Relaxed structures: Pm-3m Sr3SnO(100) on Pnma GeSe(001)

3 cells of Sr3SnO(100) on 2 of GeSe(001), with [011] along [010]; the film is strained by +4.3% and +0.2% in the plane and −1.2% along its normal. The learned potential PET-MAD placed the film on the substrate, for up to three pairs of terminations. DFT then relaxed up to 6 Å on each side of the interface, with the rest of the substrate held and the rest of the film rigid, and the same atoms of each slab alone.

The interface (40 Ge, 9 O, 40 Se, 9 Sn and 27 Sr atoms), relaxed in r2SCAN+rVV10:
125
Lattice="-7.5709 0 0 -3.7854 -10.9043 0 0 0 51.2" pbc="T T F"
Ge -8.517 -10.392 6.709
Ge -4.731 -10.392 6.709
Se -4.735 -1.708 7.989
Se -0.949 -1.708 7.989
Se -10.409 -9.37 8.069
Se -6.623 -9.37 8.069
Ge -6.627 -6.803 8.534
Ge -2.842 -6.803 8.534
Ge -6.628 -1.326 9.669
Ge -2.843 -1.326 9.669
Se -8.52 -7.095 10.202
Se -4.734 -7.095 10.202
Se -6.623 -3.816 10.283
Se -2.838 -3.816 10.283
Ge -8.517 -9.614 10.854
Ge -4.731 -9.614 10.854
Ge -8.515 -4.086 11.979
Ge -4.73 -4.086 11.979
Se -10.41 -9.292 12.541
Se -6.625 -9.292 12.541
Se -4.732 -1.612 12.644
Se -0.946 -1.612 12.644
Ge -6.625 -6.796 13.124
Ge -2.839 -6.796 13.124
Ge -6.624 -1.344 14.346
Ge -2.839 -1.344 14.346
Se -8.517 -7.064 14.826
Se -4.732 -7.064 14.826
Se -6.625 -3.84 14.929
Se -2.839 -3.84 14.929
Ge -8.517 -9.56 15.409
Ge -4.732 -9.56 15.409
Ge -8.517 -4.108 16.632
Ge -4.732 -4.108 16.632
Se -10.41 -9.292 17.112
Se -6.625 -9.292 17.112
Se -4.732 -1.612 17.215
Se -0.946 -1.612 17.215
Ge -6.625 -6.796 17.695
Ge -2.839 -6.796 17.695
Ge -6.624 -1.344 18.917
Ge -2.839 -1.344 18.917
Se -8.517 -7.064 19.397
Se -4.732 -7.064 19.397
Se -6.625 -3.84 19.5
Se -2.839 -3.84 19.5
Ge -8.517 -9.56 19.98
Ge -4.732 -9.56 19.98
Ge -8.517 -4.108 21.203
Ge -4.732 -4.108 21.203
Se -10.41 -9.292 21.683
Se -6.625 -9.292 21.683
Se -4.732 -1.612 21.786
Se -0.946 -1.612 21.786
Ge -6.625 -6.796 22.266
Ge -2.839 -6.796 22.266
Ge -6.624 -1.344 23.489
Ge -2.839 -1.344 23.489
Se -8.517 -7.064 23.968
Se -4.732 -7.064 23.968
Se -6.534 -3.835 24.104
Se -2.815 -3.829 24.121
Ge -8.53 -9.554 24.611
Ge -4.722 -9.558 24.61
Ge -4.687 -4.029 25.822
Ge -8.341 -4.062 25.871
Se -0.987 -1.543 26.127
Se -6.634 -9.264 26.32
Se -10.41 -9.169 26.334
Se -4.709 -1.504 26.4
Ge -6.628 -6.772 26.564
Ge -6.771 -0.576 27.617
Ge -4.401 -6.847 27.985
Ge -2.826 -1.213 28.075
Se -8.013 -6.63 28.655
Ge -7.346 -4.251 28.715
Se -2.585 -3.737 28.711
Ge -4.742 -4.72 29.449
Se -4.611 -8.571 29.746
Se -4.774 -1.228 30.157
Sr -2.49 -6.697 30.989
Sr -6.597 -10.273 31.316
O -4.488 -4.944 31.347
Sr -6.521 -6.793 31.369
Sr -10.392 -10.241 31.467
Sr -6.699 -2.898 31.605
Sr -2.709 -2.89 31.594
O -8.416 -8.486 31.677
O -0.907 -1.174 31.748
Sr -8.475 -8.448 34.028
Sr -4.572 -4.966 33.959
Sn -8.431 -4.856 34.023
Sr -0.918 -1.093 34.101
Sn -4.669 -8.463 34.158
Sn -4.673 -1.242 34.239
Sr -10.337 -10.306 36.577
Sr -6.552 -10.306 36.577
O -8.444 -8.488 36.577
Sr -6.552 -6.671 36.577
Sr -2.766 -6.671 36.577
O -4.659 -4.854 36.577
Sr -6.552 -3.036 36.577
Sr -2.766 -3.036 36.577
O -0.873 -1.219 36.577
Sr -8.444 -8.488 39.112
Sn -4.659 -8.488 39.112
Sn -8.444 -4.854 39.112
Sr -4.659 -4.854 39.112
Sn -4.659 -1.219 39.112
Sr -0.873 -1.219 39.112
Sr -10.332 -10.303 41.656
Sr -6.55 -10.306 41.654
O -8.447 -8.494 41.704
Sr -6.547 -6.668 41.656
Sr -2.764 -6.671 41.654
O -4.662 -4.859 41.704
Sr -6.55 -3.036 41.654
Sr -2.761 -3.034 41.656
O -0.877 -1.224 41.704
Sn -4.661 -8.493 43.942
Sn -8.447 -4.858 43.942
Sn -4.662 -1.223 43.942
Sr -8.443 -8.49 44.306
Sr -4.658 -4.855 44.306
Sr -0.872 -1.22 44.306

The strained slab of Pm-3m Sr3SnO(100) alone (9 O, 9 Sn and 27 Sr atoms), relaxed in r2SCAN+rVV10:
45
Lattice="-7.5709 0 0 -3.7854 -10.9043 0 0 0 25.92" pbc="T T F"
Sr -10.363 -10.334 6.532
Sr -6.582 -10.334 6.529
Sr -6.577 -6.699 6.532
Sr -2.797 -6.7 6.529
Sr -6.582 -3.065 6.529
Sr -2.792 -3.065 6.532
O -8.473 -8.521 6.699
O -4.688 -4.886 6.699
O -0.902 -1.252 6.699
Sn -4.686 -8.517 9.034
Sn -8.472 -4.882 9.034
Sn -4.686 -1.247 9.034
Sr -8.473 -8.515 9.105
Sr -4.688 -4.88 9.105
Sr -0.902 -1.246 9.105
Sr -10.365 -10.332 11.649
Sr -6.579 -10.332 11.649
O -8.472 -8.514 11.649
Sr -6.579 -6.697 11.649
Sr -2.794 -6.697 11.649
O -4.687 -4.88 11.649
Sr -6.579 -3.062 11.649
Sr -2.794 -3.062 11.649
O -0.901 -1.245 11.649
Sr -8.472 -8.514 14.184
Sn -4.687 -8.514 14.184
Sn -8.472 -4.88 14.184
Sr -4.687 -4.88 14.184
Sn -4.687 -1.245 14.184
Sr -0.901 -1.245 14.184
Sr -10.36 -10.329 16.728
Sr -6.577 -10.332 16.726
Sr -6.574 -6.695 16.728
Sr -2.792 -6.697 16.726
Sr -6.577 -3.062 16.726
Sr -2.789 -3.06 16.728
O -8.475 -8.52 16.776
O -4.69 -4.885 16.776
O -0.904 -1.251 16.776
Sn -4.689 -8.519 19.014
Sn -8.475 -4.884 19.014
Sn -4.689 -1.25 19.014
Sr -8.471 -8.516 19.378
Sr -4.686 -4.881 19.378
Sr -0.9 -1.247 19.378
